Relaxed structures: Fm-3m Ag(111) on P-3m1 Sb2Te(0001)

9 cells of Ag(111) on 4 of Sb2Te(0001), with [01-1] along [11-20]; the film is strained by −0.3% and −0.3% in the plane and +0.4% along its normal. The learned potential PET-MAD placed the film on the substrate, for up to three pairs of terminations. DFT then relaxed up to 6 Å on each side of the interface, with the rest of the substrate held and the rest of the film rigid, and the same atoms of each slab alone.

The interface (Ag45Sb24Te12), relaxed in r2SCAN+rVV10:
81
Lattice="8.6315 0 0 -4.3157 7.4751 0 0 0 40.32" pbc="T T F"
Te 0 2.493 6.672
Te 4.316 2.493 6.672
Te -2.158 6.23 6.672
Te 2.158 6.23 6.672
Sb 2.163 1.25 8.351
Sb 6.478 1.25 8.351
Sb 0.005 4.988 8.351
Sb 4.32 4.988 8.351
Te 0.001 0.002 10.314
Te 4.316 0.002 10.314
Te -2.157 3.739 10.314
Te 2.158 3.739 10.314
Sb 0 2.492 12.233
Sb 4.316 2.492 12.233
Sb -2.158 6.229 12.233
Sb 2.158 6.229 12.233
Te 2.158 1.246 13.924
Te 6.474 1.246 13.924
Te 0 4.983 13.924
Te 4.316 4.983 13.924
Sb 0 0 16.474
Sb 4.316 0 16.474
Sb -2.158 3.737 16.474
Sb 2.158 3.737 16.474
Sb 0.014 2.491 18.015
Sb 4.323 2.487 18.02
Sb -2.149 6.224 17.978
Sb 2.166 6.218 18.015
Sb 2.2 1.201 20.208
Sb 0.023 4.968 20.217
Sb 4.371 4.963 20.207
Sb 6.522 1.215 20.261
Sb 2.211 3.703 21.678
Sb -2.112 3.694 21.81
Sb -4.258 7.435 21.814
Sb 0.062 7.452 21.812
Ag 0.654 1.234 24.318
Ag 3.525 1.229 24.301
Ag 6.401 1.224 24.267
Ag -0.769 3.71 24.326
Ag 4.961 3.711 24.296
Ag -2.224 6.203 24.289
Ag 0.661 6.192 24.318
Ag 3.521 6.2 24.305
Ag 2.092 3.713 24.374
Ag 4.985 2.042 26.648
Ag -0.778 2.039 26.655
Ag 2.108 2.031 26.662
Ag -2.211 4.54 26.667
Ag 0.659 4.541 26.667
Ag 3.557 4.541 26.66
Ag -3.642 7.021 26.669
Ag -0.776 7.024 26.665
Ag 2.107 7.032 26.652
Ag 2.143 0.36 28.997
Ag 5.02 0.36 28.997
Ag 7.897 0.36 28.997
Ag 0.704 2.852 28.997
Ag 3.581 2.852 28.997
Ag 6.459 2.852 28.997
Ag -0.734 5.344 28.997
Ag 2.143 5.344 28.997
Ag 5.02 5.344 28.997
Ag 0.708 1.19 31.355
Ag 3.585 1.19 31.355
Ag 6.463 1.19 31.355
Ag -0.73 3.682 31.355
Ag 2.147 3.682 31.355
Ag 5.024 3.682 31.355
Ag -2.169 6.173 31.355
Ag 0.708 6.173 31.355
Ag 3.585 6.173 31.355
Ag -0.733 2.022 33.723
Ag 2.145 2.022 33.723
Ag 5.022 2.022 33.723
Ag -2.171 4.514 33.723
Ag 0.706 4.514 33.723
Ag 3.583 4.514 33.723
Ag -3.61 7.005 33.723
Ag -0.733 7.005 33.723
Ag 2.145 7.005 33.723

The strained slab of Fm-3m Ag(111) alone (Ag45), relaxed in r2SCAN+rVV10:
45
Lattice="8.6315 0 0 -4.3157 7.4751 0 0 0 23.04" pbc="T T F"
Ag 0.658 1.215 6.794
Ag 3.537 1.215 6.795
Ag 6.413 1.216 6.796
Ag -0.779 3.706 6.794
Ag 2.099 3.707 6.794
Ag 4.976 3.708 6.795
Ag -2.216 6.2 6.799
Ag 0.661 6.199 6.795
Ag 3.539 6.198 6.795
Ag -0.78 2.045 9.165
Ag 2.097 2.045 9.165
Ag 4.973 2.043 9.167
Ag -2.219 4.534 9.165
Ag 0.66 4.537 9.165
Ag 3.535 4.537 9.165
Ag -3.657 7.03 9.168
Ag -0.782 7.027 9.164
Ag 2.098 7.029 9.165
Ag 2.095 0.384 11.52
Ag 4.973 0.384 11.52
Ag 7.85 0.384 11.52
Ag 0.657 2.875 11.52
Ag 3.534 2.875 11.52
Ag 6.411 2.875 11.52
Ag -0.782 5.367 11.52
Ag 2.095 5.367 11.52
Ag 4.973 5.367 11.52
Ag 0.661 1.213 13.878
Ag 3.538 1.213 13.878
Ag 6.415 1.213 13.878
Ag -0.778 3.705 13.878
Ag 2.099 3.705 13.878
Ag 4.976 3.705 13.878
Ag -2.216 6.197 13.878
Ag 0.661 6.197 13.878
Ag 3.538 6.197 13.878
Ag -0.78 2.045 16.246
Ag 2.097 2.045 16.246
Ag 4.974 2.045 16.246
Ag -2.219 4.537 16.246
Ag 0.658 4.537 16.246
Ag 3.536 4.537 16.246
Ag -3.657 7.029 16.246
Ag -0.78 7.029 16.246
Ag 2.097 7.029 16.246

The interface (Ag45Sb24Te12), relaxed in r2SCAN+rVV10:
81
Lattice="8.6315 0 0 -4.3157 7.4751 0 0 0 40.32" pbc="T T F"
Sb 0.004 0.003 6.564
Sb 4.32 0.003 6.564
Sb -2.154 3.74 6.564
Sb 2.162 3.74 6.564
Sb 0.005 2.499 8.08
Sb 4.321 2.499 8.08
Sb -2.152 6.237 8.08
Sb 2.163 6.237 8.08
Sb 2.154 1.243 10.382
Sb 6.47 1.243 10.382
Sb -0.004 4.981 10.382
Sb 4.312 4.981 10.382
Sb 0 0 11.895
Sb 4.316 0 11.895
Sb -2.158 3.737 11.895
Sb 2.158 3.737 11.895
Te 0 2.492 14.446
Te 4.316 2.492 14.446
Te -2.158 6.229 14.446
Te 2.158 6.229 14.446
Sb 2.158 1.246 16.137
Sb 6.474 1.246 16.137
Sb 0 4.983 16.137
Sb 4.316 4.983 16.137
Te 0 0.003 18.117
Te 4.316 0.001 18.069
Te -2.159 3.738 18.114
Te 2.156 3.737 18.117
Sb 4.296 2.494 20
Sb -2.169 6.245 20.002
Sb 2.132 6.244 20.011
Sb -0.015 2.5 20.129
Te 4.323 4.98 21.663
Te 2.164 1.245 21.841
Te 6.484 1.241 21.841
Te 0.011 4.977 21.841
Ag 4.328 0.008 24.37
Ag 0.005 2.503 24.362
Ag 2.892 2.514 24.383
Ag 5.757 2.516 24.386
Ag -1.446 4.991 24.387
Ag 1.465 4.99 24.384
Ag 4.325 4.992 24.431
Ag -2.877 7.472 24.386
Ag 2.898 7.47 24.386
Ag 0.019 0.838 26.726
Ag 2.902 0.831 26.735
Ag 5.77 0.831 26.734
Ag -1.418 3.325 26.726
Ag 1.455 3.324 26.725
Ag 4.334 3.317 26.733
Ag -2.851 5.823 26.734
Ag 0.02 5.822 26.733
Ag 2.887 5.822 26.733
Ag 1.49 1.646 29.069
Ag 4.368 1.646 29.069
Ag 7.245 1.646 29.069
Ag 0.052 4.138 29.069
Ag 2.929 4.138 29.069
Ag 5.806 4.138 29.069
Ag -1.387 6.629 29.069
Ag 1.49 6.629 29.069
Ag 4.368 6.629 29.069
Ag 0.056 2.476 31.427
Ag 2.933 2.476 31.427
Ag 5.81 2.476 31.427
Ag -1.383 4.967 31.427
Ag 1.494 4.967 31.427
Ag 4.372 4.967 31.427
Ag -2.821 7.459 31.427
Ag 0.056 7.459 31.427
Ag 2.933 7.459 31.427
Ag 0.054 0.816 33.795
Ag 2.931 0.816 33.795
Ag 5.808 0.816 33.795
Ag -1.385 3.308 33.795
Ag 1.492 3.308 33.795
Ag 4.369 3.308 33.795
Ag -2.824 5.799 33.795
Ag 0.054 5.799 33.795
Ag 2.931 5.799 33.795
